Relaxed crystal structures

YGa6 (P4/nbm), relaxed in PBE:
{"group": "P4/nbm", "origin": 2, "cell": {"a": 5.986, "c": 7.613}, "sites": [["Y", "2c", 0.75, 0.25, 0], ["Ga", "4g", 0.25, 0.25, 0.1616], ["Ga", "8m", 0.0719, 0.9281, 0.3522]]}

Y3Ga5 (Cmcm), relaxed in PBE:
{"group": "Cmcm", "cell": {"a": 9.32, "b": 7.595, "c": 9.673}, "sites": [["Y", "4c", 0, 0.6463, 0.25], ["Y", "8e", 0.2009, 0, 0], ["Ga", "4c", 0, 0.0299, 0.25], ["Ga", "8f", 0, 0.3153, 0.4453], ["Ga", "8g", 0.203, 0.2955, 0.25]]}

Y3Ga4 (Immm), relaxed in PBE:
{"group": "Immm", "cell": {"a": 4.263, "b": 18.254, "c": 4.129}, "sites": [["Y", "2c", 0.5, 0.5, 0], ["Y", "4g", 0, 0.1846, 0], ["Ga", "4g", 0, 0.3533, 0], ["Ga", "4h", 0, 0.4332, 0.5]]}

Y2Ga3 (Fdd2), relaxed in PBE:
{"group": "Fdd2", "cell": {"a": 10.115, "b": 14.735, "c": 5.825}, "sites": [["Y", "16b", 0.1721, 0.0519, 0], ["Ga", "16b", 0.1797, 0.1306, 0.4964], ["Ga", "8a", 0, 0, 0.5795]]}

Y2Ga3 (Immm), relaxed in PBE:
{"group": "Immm", "cell": {"a": 9.05, "b": 5.975, "c": 4.066}, "sites": [["Y", "4f", 0.2153, 0.5, 0], ["Ga", "4h", 0, 0.2811, 0.5], ["Ga", "2a", 0, 0, 0]]}

Y3Ga4 (Cmcm), relaxed in PBE:
{"group": "Cmcm", "cell": {"a": 4.127, "b": 10.886, "c": 14.027}, "sites": [["Y", "8f", 0, 0.2971, 0.1007], ["Y", "4c", 0, 0.0016, 0.25], ["Ga", "8f", 0, 0.5837, 0.101], ["Ga", "4c", 0, 0.7268, 0.25], ["Ga", "4a", 0, 0, 0]]}

Y3Ge4 (Cmcm), no spin, relaxed in PBE:
{"group": "Cmcm", "cell": {"a": 4.076, "b": 10.714, "c": 14.335}, "sites": [["Y", "8f", 0, 0.3295, 0.0968], ["Y", "4c", 0, 0.045, 0.25], ["Ge", "8f", 0, 0.6189, 0.1087], ["Ge", "4c", 0, 0.7728, 0.25], ["Ge", "4a", 0, 0, 0]]}

Y3Ga5 (Fdd2), relaxed in PBE:
{"group": "Fdd2", "cell": {"a": 5.844, "b": 17.632, "c": 14.021}, "sites": [["Y", "8a", 0, 0, 0], ["Y", "16b", 0.7527, 0.0788, 0.2528], ["Ga", "8a", 0, 0, 0.4471], ["Ga", "16b", 0.7819, 0.076, 0.6575], ["Ga", "16b", 0.7391, 0.085, 0.8373]]}

YGa (I41/amd), relaxed in PBE:
{"group": "I4_1/amd", "origin": 2, "cell": {"a": 4.212, "c": 21.727}, "sites": [["Y", "8e", 0, 0.25, 0.1799], ["Ga", "8e", 0, 0.25, 0.0376]]}
